Relaxed structures: I-42m Cu2WS4(001) on F-43m ZnSe(100)

1 cell of Cu2WS4(001) on 2 of ZnSe(100), with [100] along [001]; the film is strained by +4.6% and +4.6% in the plane and −5.3% along its normal. The learned potential PET-MAD placed the film on the substrate, for up to three pairs of terminations. DFT then relaxed up to 6 Å on each side of the interface, with the rest of the substrate held and the rest of the film rigid, and the same atoms of each slab alone.

The interface (8 Cu, 16 S, 14 Se, 4 W and 14 Zn atoms), relaxed in r2SCAN+rVV10:
56
Lattice="3.9914 3.9914 0 -3.9914 3.9914 0 0 0 50.4" pbc="T T F"
Zn 1.99 2.002 6.843
Se -0.246 1.996 6.967
Se 0.238 5.988 6.962
Zn -0.005 3.993 8.43
Zn 3.988 3.991 8.429
Se -2 4.002 9.859
Se 1.991 3.98 9.858
Zn -1.996 1.996 11.27
Zn 1.996 1.996 11.27
Se 0 1.996 12.681
Se 0 5.987 12.681
Zn 0 0 14.092
Zn 0 3.991 14.092
Se -1.996 3.991 15.504
Se 1.996 3.991 15.504
Zn -1.996 1.996 16.915
Zn 1.996 1.996 16.915
Se 0 1.996 18.326
Se 0 5.987 18.326
Zn -3.99 3.992 19.746
Zn 0.001 3.992 19.727
Se -1.98 3.993 21.145
Se 1.982 3.993 21.145
Zn -1.994 1.997 22.568
Zn -1.994 5.988 22.568
Se 0.002 1.753 24.015
Se 0.002 6.233 24.015
Zn 0.001 3.993 24.433
S -1.834 3.986 26.582
S 1.845 3.986 26.582
Cu -1.989 1.99 27.817
Cu -1.989 5.982 27.817
W 0.006 3.986 27.867
S 0.006 2.108 29.075
S 0.006 5.864 29.075
S 2.134 3.985 31.446
S -2.115 3.987 31.451
Cu -1.984 1.99 32.672
W -3.984 3.983 32.672
Cu -1.994 5.982 32.672
S 0.005 1.856 33.899
S 0.009 6.11 33.895
S -1.858 3.985 36.23
S 1.877 3.987 36.236
W 0.008 3.983 37.456
Cu -1.984 5.982 37.456
Cu 1.997 5.982 37.456
S 0.009 2.119 38.679
S 0.005 5.847 38.683
S -2.125 3.982 41.071
S 2.136 3.983 41.07
Cu -1.988 1.989 42.289
Cu -1.995 5.978 42.287
W 0.005 7.973 42.311
S 0.003 1.853 43.54
S 0.005 6.109 43.533

The strained slab of I-42m Cu2WS4(001) alone (8 Cu, 16 S and 4 W atoms), relaxed in r2SCAN+rVV10:
28
Lattice="3.9914 3.9914 0 -3.9914 3.9914 0 0 0 30.24" pbc="T T F"
S -1.855 3.972 6.641
S 1.869 3.972 6.641
W 0.007 3.972 7.876
Cu -1.988 5.968 7.891
Cu 2.003 5.967 7.891
S 0.007 2.116 9.124
S 0.007 5.828 9.123
S -2.115 3.976 11.508
S 2.133 3.974 11.502
Cu -1.995 5.971 12.728
Cu 2.006 5.97 12.728
W 0.007 7.963 12.728
S 0.004 1.845 13.955
S 0.008 6.099 13.951
S -1.859 3.974 16.287
S 1.876 3.976 16.292
W 0.007 3.972 17.512
Cu -1.986 5.97 17.512
Cu 1.997 5.971 17.512
S 0.008 2.107 18.735
S 0.004 5.836 18.74
S -2.126 3.97 21.127
S 2.135 3.971 21.126
Cu -1.996 5.967 22.344
Cu 2.002 5.97 22.346
W 0.004 7.962 22.367
S 0.002 1.841 23.596
S 0.004 6.098 23.59

The interface (8 Cu, 16 S, 14 Se, 4 W and 14 Zn atoms), relaxed in r2SCAN+rVV10:
56
Lattice="3.9914 3.9914 0 -3.9914 3.9914 0 0 0 53.76" pbc="T T F"
Se -0.01 1.993 7.108
Zn -0.003 0.492 8.834
Zn 0 3.499 8.831
Se -1.997 3.993 10.152
Se 1.991 3.994 10.155
Zn -1.974 5.989 11.581
Zn 1.976 5.99 11.583
Se 0 1.996 12.988
Se 0 5.987 12.988
Zn 0 0 14.399
Zn 0 3.991 14.399
Se -1.996 3.991 15.81
Se 1.996 3.991 15.81
Zn -1.996 1.996 17.222
Zn 1.996 1.996 17.222
Se 0 1.996 18.633
Se 0 5.987 18.633
Zn 0 0 20.044
Zn 0 3.991 20.044
Se 1.996 3.989 21.438
Se -1.996 3.99 21.462
Zn 1.996 2.019 22.858
Zn 1.996 5.959 22.856
Se -0.001 1.989 24.279
Se 0.001 5.981 24.278
Zn -3.495 3.983 25.603
Zn -0.5 3.983 25.599
Se -1.995 3.996 27.329
S -0.28 1.833 29.704
S -0.279 6.1 29.704
Cu 1.72 1.969 30.948
W 3.714 3.967 30.946
Cu 1.721 5.964 30.949
S -2.411 3.967 32.187
S 1.853 3.966 32.186
S -0.282 2.096 34.556
S -0.279 5.831 34.562
Cu 1.715 1.97 35.782
W -0.284 3.962 35.782
Cu 1.716 5.952 35.782
S -2.148 3.963 37.005
S 1.581 3.959 37.009
S -0.279 1.84 39.346
S -0.282 6.088 39.34
Cu 1.716 1.96 40.566
W 3.708 3.962 40.566
Cu 1.715 5.961 40.566
S -2.411 3.959 41.794
S 1.843 3.963 41.789
S -0.284 2.098 44.18
S -0.285 5.821 44.181
Cu 1.714 1.966 45.4
W -0.285 3.959 45.421
Cu 1.711 5.951 45.398
S -2.149 3.959 46.643
S 1.577 3.958 46.65
